Relaxed structures from a DFT study of N on S's site in free-standing monolayer MoS2 (2H) under 4% biaxial tension

They can include metastable forms and reference structures, such as a clean host or a free molecule. Learned potentials proposed many of the starting structures, and made any amorphous part.

A slab (Mo36NS71, charge -2, net moment 1 μB), relaxed in r2SCAN+rVV10:
108
Lattice="19.7951 0 0 -9.8976 17.1431 0 0 0 19" pbc="T T F"
S 0.002 1.906 7.858
S 3.28 1.912 8.08
S 6.591 1.905 8.105
S 9.9 1.904 8.112
S 13.205 1.906 8.104
S 16.517 1.911 8.08
S -1.646 4.742 8.079
S 1.647 4.741 8.08
S 4.948 4.761 8.098
S 8.247 4.759 8.113
S 11.549 4.759 8.113
S 14.849 4.761 8.098
S -3.295 7.611 8.105
S 0.001 7.613 8.096
S 3.296 7.612 8.105
S 6.596 7.618 8.113
S 9.899 7.619 8.116
S 13.2 7.62 8.113
S -4.947 10.477 8.113
S -1.649 10.475 8.11
S 1.65 10.473 8.111
S 4.95 10.477 8.112
S 8.247 10.479 8.113
S 11.55 10.478 8.113
S -6.603 13.341 8.105
S -3.3 13.334 8.11
S 0.002 13.334 8.111
S 3.302 13.336 8.11
S 6.604 13.34 8.104
S 9.899 13.336 8.098
S -8.263 16.203 8.079
S -4.953 16.194 8.096
S -1.652 16.192 8.111
S 1.653 16.191 8.11
S 4.957 16.195 8.097
S 8.265 16.205 8.08
Mo 0.002 0.14 9.547
Mo -1.528 2.788 9.546
Mo 1.53 2.788 9.546
Mo 3.281 0.01 9.597
Mo 6.588 0.003 9.619
Mo 9.899 0 9.625
Mo 13.209 0.004 9.619
Mo 16.517 0.012 9.598
Mo 4.93 2.861 9.608
Mo 8.242 2.853 9.625
Mo 11.556 2.853 9.625
Mo 14.865 2.861 9.608
Mo 0 5.693 9.597
Mo 3.294 5.696 9.608
Mo 6.592 5.71 9.623
Mo 9.898 5.712 9.628
Mo 13.204 5.711 9.623
Mo 16.502 5.696 9.607
Mo -4.941 8.567 9.625
Mo -1.645 8.561 9.619
Mo 1.647 8.56 9.619
Mo 4.943 8.568 9.625
Mo 8.247 8.573 9.628
Mo 11.55 8.573 9.628
Mo -6.598 11.437 9.625
Mo -3.298 11.429 9.625
Mo 0.001 11.427 9.625
Mo 3.3 11.429 9.625
Mo 6.6 11.437 9.625
Mo 9.899 11.436 9.623
Mo -4.955 14.294 9.619
Mo -1.65 14.287 9.625
Mo 1.653 14.287 9.625
Mo 4.958 14.294 9.619
Mo 8.261 14.299 9.608
Mo 11.535 14.3 9.607
N 0 1.905 10.549
S 3.222 1.912 11.105
S 6.575 1.905 11.133
S 9.9 1.904 11.14
S 13.221 1.906 11.134
S 16.575 1.912 11.105
S -1.617 4.692 11.105
S 1.617 4.691 11.105
S 4.932 4.752 11.13
S 8.242 4.758 11.139
S 11.554 4.757 11.14
S 14.866 4.752 11.129
S -3.287 7.597 11.133
S 0.001 7.592 11.126
S 3.288 7.598 11.133
S 6.592 7.615 11.139
S 9.899 7.619 11.142
S 13.203 7.616 11.14
S -4.946 10.477 11.139
S -1.648 10.469 11.136
S 1.649 10.467 11.136
S 4.949 10.478 11.139
S 8.248 10.484 11.139
S 11.548 10.483 11.14
S -3.305 13.338 11.136
S 0.002 13.334 11.139
S 3.306 13.339 11.137
S -6.611 13.354 11.133
S 6.612 13.353 11.134
S 9.899 13.354 11.129
S -4.971 16.205 11.126
S -1.657 16.194 11.136
S 1.659 16.193 11.137
S 4.975 16.205 11.126
S -8.292 16.253 11.105
S 8.294 16.254 11.106

A slab (Mo36NS71, charge +1), relaxed in rev-vdW-DF2:
108
Lattice="19.7809 0 0 -9.8905 17.1308 0 0 0 19" pbc="T T F"
S 0.002 1.903 7.847
S 3.291 1.903 8.077
S 6.596 1.901 8.095
S 9.891 1.904 8.095
S 13.187 1.901 8.093
S 16.493 1.901 8.075
S -1.642 4.754 8.075
S 1.643 4.754 8.076
S 4.944 4.758 8.089
S 8.243 4.759 8.096
S 11.539 4.759 8.095
S 14.838 4.758 8.089
S -3.296 7.614 8.093
S 0 7.626 8.082
S 3.296 7.616 8.095
S 6.595 7.614 8.096
S 9.891 7.614 8.098
S 13.187 7.614 8.096
S -4.946 10.468 8.095
S -1.65 10.473 8.091
S 1.648 10.473 8.091
S 4.946 10.468 8.095
S 8.243 10.468 8.096
S 11.538 10.469 8.096
S -6.592 13.324 8.096
S -3.294 13.321 8.092
S -0.001 13.324 8.092
S 3.293 13.321 8.091
S 6.591 13.324 8.094
S 9.89 13.327 8.089
S -8.244 16.188 8.078
S -4.935 16.174 8.084
S -1.645 16.177 8.092
S 1.644 16.177 8.091
S 4.935 16.173 8.082
S 8.245 16.186 8.077
Mo 3.3 0.001 9.602
Mo 9.89 -0.001 9.621
Mo 16.482 -0.001 9.6
Mo 0 0.116 9.557
Mo -1.551 2.799 9.553
Mo 1.55 2.8 9.557
Mo 4.933 2.85 9.607
Mo 14.852 2.849 9.606
Mo 8.242 2.855 9.622
Mo 11.541 2.854 9.621
Mo -3.284 5.699 9.607
Mo 0 5.713 9.601
Mo 3.285 5.702 9.607
Mo 6.588 5.707 9.621
Mo 9.891 5.71 9.625
Mo 13.193 5.707 9.621
Mo -4.944 8.564 9.622
Mo -1.647 8.567 9.617
Mo 1.646 8.568 9.617
Mo 4.945 8.565 9.622
Mo 8.242 8.566 9.625
Mo 11.54 8.566 9.625
Mo -6.594 11.422 9.623
Mo -3.297 11.421 9.622
Mo 0 11.422 9.62
Mo 3.296 11.421 9.621
Mo 6.594 11.422 9.622
Mo 9.89 11.428 9.621
Mo -8.245 14.292 9.608
Mo -4.943 14.277 9.618
Mo -1.648 14.275 9.621
Mo 1.647 14.274 9.62
Mo 4.942 14.276 9.616
Mo 8.243 14.291 9.607
Mo -3.296 17.128 9.618
Mo 3.296 17.128 9.616
N -0.001 1.907 10.478
S 3.245 1.903 11.109
S 6.584 1.901 11.141
S 13.2 1.901 11.139
S 16.54 1.9 11.109
S -1.618 4.713 11.109
S 1.619 4.715 11.109
S 14.851 4.75 11.138
S 4.931 4.751 11.139
S -3.289 7.604 11.141
S 0 7.612 11.14
S 3.289 7.607 11.14
S -1.648 10.469 11.148
S 1.647 10.47 11.149
S -6.597 13.335 11.141
S -3.296 13.324 11.149
S 0 13.324 11.149
S 3.296 13.324 11.148
S 6.596 13.335 11.14
S 9.889 13.341 11.139
S -8.266 16.23 11.11
S -4.947 16.181 11.141
S -1.648 16.178 11.149
S 1.648 16.178 11.148
S 4.947 16.18 11.139
S 8.266 16.228 11.109
S 9.892 1.903 11.15
S 8.239 4.757 11.151
S 11.543 4.757 11.151
S 6.591 7.611 11.151
S 9.891 7.614 11.153
S 13.19 7.611 11.151
S -4.945 10.468 11.151
S 4.945 10.469 11.15
S 8.243 10.473 11.151
S 11.538 10.473 11.151

A slab (Mo36NS71, net moment 1 μB), relaxed in rev-vdW-DF2:
108
Lattice="19.7809 0 0 -9.8905 17.1308 0 0 0 19" pbc="T T F"
S 0 1.903 7.851
S 3.286 1.904 8.069
S 6.591 1.903 8.088
S 9.891 1.904 8.091
S 13.191 1.902 8.087
S 16.496 1.904 8.067
S -1.643 4.749 8.067
S 1.643 4.749 8.068
S 4.942 4.757 8.082
S 8.241 4.758 8.092
S 11.54 4.758 8.091
S 14.839 4.757 8.082
S -3.294 7.611 8.088
S 0 7.619 8.078
S 3.294 7.612 8.088
S 6.593 7.613 8.092
S 9.891 7.614 8.094
S 13.188 7.613 8.092
S -4.946 10.468 8.091
S -1.649 10.47 8.088
S 1.649 10.47 8.088
S 4.946 10.468 8.091
S 8.242 10.47 8.092
S 11.539 10.47 8.092
S -6.594 13.327 8.088
S -3.296 13.323 8.089
S 0 13.324 8.089
S 3.296 13.323 8.088
S 6.594 13.327 8.088
S 9.891 13.327 8.082
S -8.248 16.189 8.069
S -4.941 16.177 8.078
S -1.647 16.178 8.089
S 1.647 16.178 8.088
S 4.941 16.176 8.078
S 8.249 16.188 8.068
Mo 0 0.119 9.55
Mo -1.546 2.796 9.549
Mo 1.546 2.796 9.55
Mo 3.292 0.003 9.596
Mo 6.59 -0.001 9.614
Mo 9.891 0 9.618
Mo 13.191 -0.001 9.613
Mo 16.489 0.003 9.595
Mo 4.929 2.853 9.603
Mo 8.239 2.854 9.618
Mo 11.543 2.854 9.618
Mo 14.852 2.853 9.603
Mo -3.287 5.697 9.603
Mo 0 5.705 9.596
Mo 3.287 5.698 9.603
Mo 6.588 5.707 9.617
Mo 9.891 5.709 9.621
Mo 13.193 5.707 9.617
Mo -4.942 8.563 9.618
Mo -1.646 8.563 9.613
Mo 1.646 8.563 9.613
Mo 4.942 8.563 9.618
Mo 8.241 8.566 9.621
Mo 11.54 8.566 9.621
Mo -6.594 11.425 9.618
Mo -3.297 11.421 9.618
Mo 0 11.421 9.617
Mo 3.297 11.421 9.618
Mo 6.594 11.425 9.618
Mo 9.89 11.428 9.617
Mo -8.248 14.29 9.603
Mo -4.946 14.279 9.614
Mo -1.648 14.276 9.617
Mo 1.648 14.275 9.617
Mo 4.946 14.279 9.613
Mo 8.248 14.29 9.603
N 0 1.904 10.509
S 3.235 1.904 11.11
S 6.578 1.902 11.139
S 9.891 1.903 11.146
S 13.204 1.902 11.138
S 16.546 1.903 11.109
S -1.617 4.705 11.11
S 1.617 4.706 11.11
S 4.929 4.75 11.137
S 14.852 4.749 11.136
S 8.237 4.756 11.147
S 11.544 4.756 11.147
S -3.288 7.6 11.139
S 0 7.603 11.136
S 3.287 7.601 11.139
S 6.589 7.611 11.147
S 9.891 7.614 11.149
S 13.192 7.61 11.147
S -4.945 10.469 11.146
S -1.648 10.466 11.144
S 1.647 10.466 11.144
S 4.945 10.469 11.146
S 8.242 10.474 11.147
S 11.538 10.474 11.147
S -6.601 13.339 11.139
S -3.299 13.326 11.144
S 0 13.324 11.146
S 3.299 13.326 11.144
S 6.601 13.339 11.139
S 9.89 13.342 11.137
S -8.273 16.232 11.11
S -4.955 16.185 11.136
S -1.651 16.18 11.144
S 1.651 16.18 11.144
S 4.955 16.185 11.135
S 8.273 16.232 11.11

A slab (Mo36NS71, charge -1), relaxed in rev-vdW-DF2:
108
Lattice="19.7809 0 0 -9.8905 17.1308 0 0 0 19" pbc="T T F"
S -0.002 1.904 7.85
S 3.277 1.911 8.063
S 6.587 1.904 8.085
S 9.892 1.902 8.094
S 13.195 1.903 8.09
S 16.502 1.909 8.067
S -1.645 4.739 8.065
S 1.644 4.739 8.064
S 4.944 4.758 8.078
S 8.242 4.756 8.093
S 11.541 4.755 8.095
S 14.837 4.757 8.082
S -3.293 7.606 8.087
S 0 7.609 8.079
S 3.293 7.608 8.086
S 6.591 7.615 8.094
S 9.891 7.613 8.097
S 13.19 7.613 8.094
S -4.944 10.469 8.092
S -1.647 10.467 8.091
S 1.649 10.468 8.093
S 4.944 10.47 8.095
S 8.24 10.471 8.095
S 11.54 10.471 8.094
S -6.598 13.33 8.085
S -3.298 13.325 8.09
S 0.001 13.324 8.093
S 3.299 13.326 8.095
S 6.597 13.331 8.09
S 9.889 13.325 8.08
S -8.26 16.193 8.064
S -4.95 16.182 8.077
S -1.649 16.179 8.091
S 1.651 16.179 8.094
S 4.95 16.181 8.083
S 8.257 16.192 8.067
Mo -0.001 0.135 9.549
Mo -1.534 2.789 9.548
Mo 1.531 2.789 9.546
Mo 3.28 0.009 9.592
Mo 6.584 0.001 9.612
Mo 9.891 -0.001 9.621
Mo 13.197 0.001 9.618
Mo 16.5 0.009 9.598
Mo 4.929 2.86 9.601
Mo 8.236 2.851 9.619
Mo 11.545 2.851 9.622
Mo 14.853 2.858 9.607
Mo 0 5.692 9.594
Mo 3.292 5.694 9.602
Mo 6.588 5.707 9.617
Mo 9.891 5.708 9.623
Mo 13.193 5.706 9.619
Mo 16.49 5.694 9.605
Mo -4.939 8.562 9.62
Mo -1.645 8.557 9.614
Mo 1.645 8.557 9.614
Mo 4.939 8.562 9.62
Mo 8.24 8.566 9.623
Mo 11.541 8.566 9.623
Mo -6.593 11.428 9.619
Mo -3.296 11.421 9.618
Mo 0 11.419 9.62
Mo 3.296 11.421 9.622
Mo 6.593 11.428 9.622
Mo 9.89 11.427 9.618
Mo -4.951 14.283 9.612
Mo -1.65 14.276 9.618
Mo 1.649 14.276 9.622
Mo 4.951 14.283 9.618
Mo 8.254 14.287 9.606
Mo 11.527 14.287 9.602
N -0.001 1.905 10.557
S 3.224 1.911 11.112
S 6.57 1.903 11.139
S 9.89 1.902 11.148
S 13.21 1.904 11.145
S 16.558 1.91 11.118
S -1.616 4.692 11.115
S 1.618 4.692 11.114
S 4.929 4.749 11.136
S 14.853 4.75 11.14
S 8.236 4.754 11.147
S 11.544 4.755 11.149
S -3.286 7.594 11.142
S 0 7.589 11.135
S 3.286 7.593 11.141
S 6.587 7.61 11.147
S 9.891 7.613 11.15
S 13.194 7.611 11.148
S -4.944 10.47 11.146
S -1.648 10.462 11.144
S 1.646 10.461 11.146
S 4.944 10.469 11.149
S 8.242 10.475 11.148
S 11.54 10.476 11.147
S -6.605 13.343 11.14
S -3.303 13.329 11.143
S -0.001 13.324 11.148
S 3.302 13.328 11.148
S 6.606 13.343 11.145
S 9.892 13.342 11.139
S -8.284 16.239 11.113
S -4.967 16.192 11.133
S -1.656 16.181 11.144
S 1.654 16.181 11.147
S 4.967 16.191 11.139
S 8.286 16.239 11.117
